Relaxed point defects in Sc4TaN5 (I4/m)

Each is one defect in a periodic cell, named by the atoms that it adds and removes. Nearby atoms may have rearranged, and its site needn't be the most stable one. Unless it was free, the lattice is the bulk crystal's, which may come from another functional.

One N vacancy (N39Sc32Ta8), relaxed in r2SCAN:
79
Lattice="-7.0465 7.0465 0 7.0465 0 8.8996 14.0931 14.0931 17.7993" pbc="T T T"
N -1.45 4.201 2.225
Sc -4.886 7.749 2.225
Sc 1.407 2.828 4.445
N 0.692 4.986 4.442
N -2.06 6.355 4.442
N 3.523 3.523 4.458
Ta 0 7.047 4.514
Sc -2.835 8.46 4.455
N 0 7.047 6.645
N 4.214 1.468 6.677
Ta 3.523 3.523 6.675
Sc 0.692 4.927 6.672
N 2.833 5.579 6.677
Sc 2.119 7.738 6.672
Sc -0.692 9.166 6.672
N -1.468 11.26 6.673
Ta 0 7.047 8.751
N 6.357 2.057 8.907
N 3.523 3.523 8.891
Sc 5.633 4.212 8.895
Sc 2.828 5.639 8.904
N 4.986 6.355 8.908
N 2.057 7.736 8.907
Sc 4.212 8.46 8.895
Sc 1.407 9.875 8.904
N 0.692 12.033 8.908
N 8.505 2.83 11.125
Sc 7.741 4.945 11.125
Sc 4.945 6.352 11.125
N 7.047 7.047 11.125
N 4.201 8.496 11.125
Sc 6.352 9.148 11.125
Ta 3.523 10.57 11.125
N 5.588 11.263 11.125
N 2.845 12.643 11.125
Sc 2.101 14.788 11.125
N 9.107 7.738 13.342
N 6.355 9.107 13.342
Sc 5.639 11.265 13.345
N 7.736 12.036 13.342
N 4.99 13.404 13.342
Sc 4.218 15.5 13.345
Sc 9.881 5.633 13.354
Sc 8.46 9.881 13.354
N 10.57 10.57 13.358
Ta 7.047 14.093 13.498
Sc 11.974 6.355 15.577
N 11.26 8.514 15.573
N 8.514 9.879 15.576
Ta 10.57 10.57 15.574
Sc 7.738 11.974 15.577
N 9.879 12.625 15.573
N 7.047 14.093 15.604
Sc 9.166 14.785 15.577
Sc 6.355 16.212 15.577
N 5.579 18.307 15.576
Ta 7.047 14.093 17.735
N 13.401 9.107 17.807
N 10.57 10.57 17.791
Sc 12.686 11.265 17.804
Sc 9.881 12.68 17.794
N 12.036 13.404 17.807
N 9.107 14.785 17.807
Sc 11.265 15.5 17.804
Sc 8.46 16.928 17.794
N 7.736 19.083 17.807
N 15.543 9.892 20.024
Sc 14.795 11.933 20.024
Sc 11.933 13.391 20.024
N 11.263 15.552 20.024
Sc 13.391 16.253 20.024
Ta 10.57 17.616 20.024
N 9.877 19.681 20.024
Sc 16.921 12.686 22.245
N 16.15 14.782 22.242
N 13.404 16.15 22.242
Sc 12.68 18.305 22.254
Sc 19.02 13.401 24.471
N 15.561 16.926 24.472
